Relaxed structures: InAs/In0.25Al0.25Ga0.5As on InP(001)

Each layer is strained to the substrate's lattice, and an alloy is one quasirandom cell.

A superlattice of the two layers (Al6As48Ga12In30), relaxed in r2SCAN:
96
Lattice="8.3226 0 0 0 8.3226 0 0 0 35.8554" pbc="T T T"
In 4.178 0.03 0.808
In 8.305 0.026 0.803
In 8.304 4.137 0.809
In 4.178 4.135 0.851
As 2.079 0.005 2.364
As 6.244 0.024 2.405
As 6.253 4.141 2.422
As 2.068 4.159 2.381
In 2.077 2.078 3.962
In 6.247 2.078 4.004
In 2.078 6.247 3.953
In 6.246 6.247 3.963
As 0.004 6.245 5.542
As 4.159 6.244 5.535
As 0.012 2.079 5.561
As 4.15 2.081 5.551
In 0.004 4.167 7.127
In 4.158 4.166 7.123
In 0.004 8.319 7.128
In 4.158 8.32 7.122
As 2.082 -0.001 8.704
As 6.242 0 8.699
As 2.082 4.164 8.707
As 6.241 4.163 8.702
In 2.079 2.079 10.282
In 6.243 2.079 10.281
In 2.08 6.246 10.281
In 6.243 6.246 10.28
As 0 2.077 11.865
As 4.161 2.071 11.858
As 0.002 6.247 11.86
As 4.16 6.254 11.853
In 0.003 4.166 13.436
In 4.157 4.166 13.412
In 0.002 8.32 13.45
In 4.158 8.32 13.453
As 2.094 4.165 15.003
As 6.227 4.175 14.987
As 2.078 8.319 15.044
As 6.244 8.309 15.029
In 2.097 2.1 16.598
In 6.224 2.1 16.558
In 2.097 6.223 16.612
In 6.223 6.221 16.607
As 8.3 2.178 18.127
As 4.183 2.079 18.185
As 8.319 6.139 18.172
As 4.161 6.244 18.231
Ga 4.178 0.022 19.57
In 8.29 0.016 19.603
Ga 4.178 4.14 19.562
Ga 8.298 4.138 19.596
As 2.1 4.068 20.911
As 2.189 0.095 20.988
As 6.212 4.158 21.003
As 6.115 0 21.086
Ga 2.143 2.099 22.396
Al 6.19 2.096 22.405
In 2.142 6.223 22.406
Al 6.178 6.224 22.409
As 0.005 2.08 23.658
As 8.223 6.243 23.74
As 4.166 2.092 23.872
As 4.259 6.234 23.958
Al 4.176 0.017 25.292
In 8.309 0.022 25.274
Ga 4.174 4.144 25.285
In 8.308 4.139 25.27
As 2.174 -0.001 26.743
As 2.184 4.161 26.722
As 6.135 4.152 26.75
As 6.146 0.008 26.772
Ga 2.137 2.094 28.097
Ga 6.194 2.095 28.1
Ga 2.137 6.227 28.104
Al 6.196 6.227 28.104
As 8.316 2.166 29.368
As 0.003 6.148 29.387
As 4.176 2.079 29.522
As 4.166 6.243 29.542
Ga 8.309 4.142 30.833
Ga 4.175 0.015 30.903
In 8.3 0.009 30.854
Ga 4.176 4.146 30.892
As 2.07 4.073 32.198
As 2.162 0.089 32.288
As 6.253 4.161 32.279
As 6.154 8.319 32.373
Ga 2.094 2.103 33.679
Al 6.235 2.099 33.683
In 2.096 6.218 33.706
Al 6.23 6.221 33.693
As 0.001 2.084 35.023
As 4.165 2.107 35.05
As 8.218 6.24 35.119
As 4.269 6.222 35.152
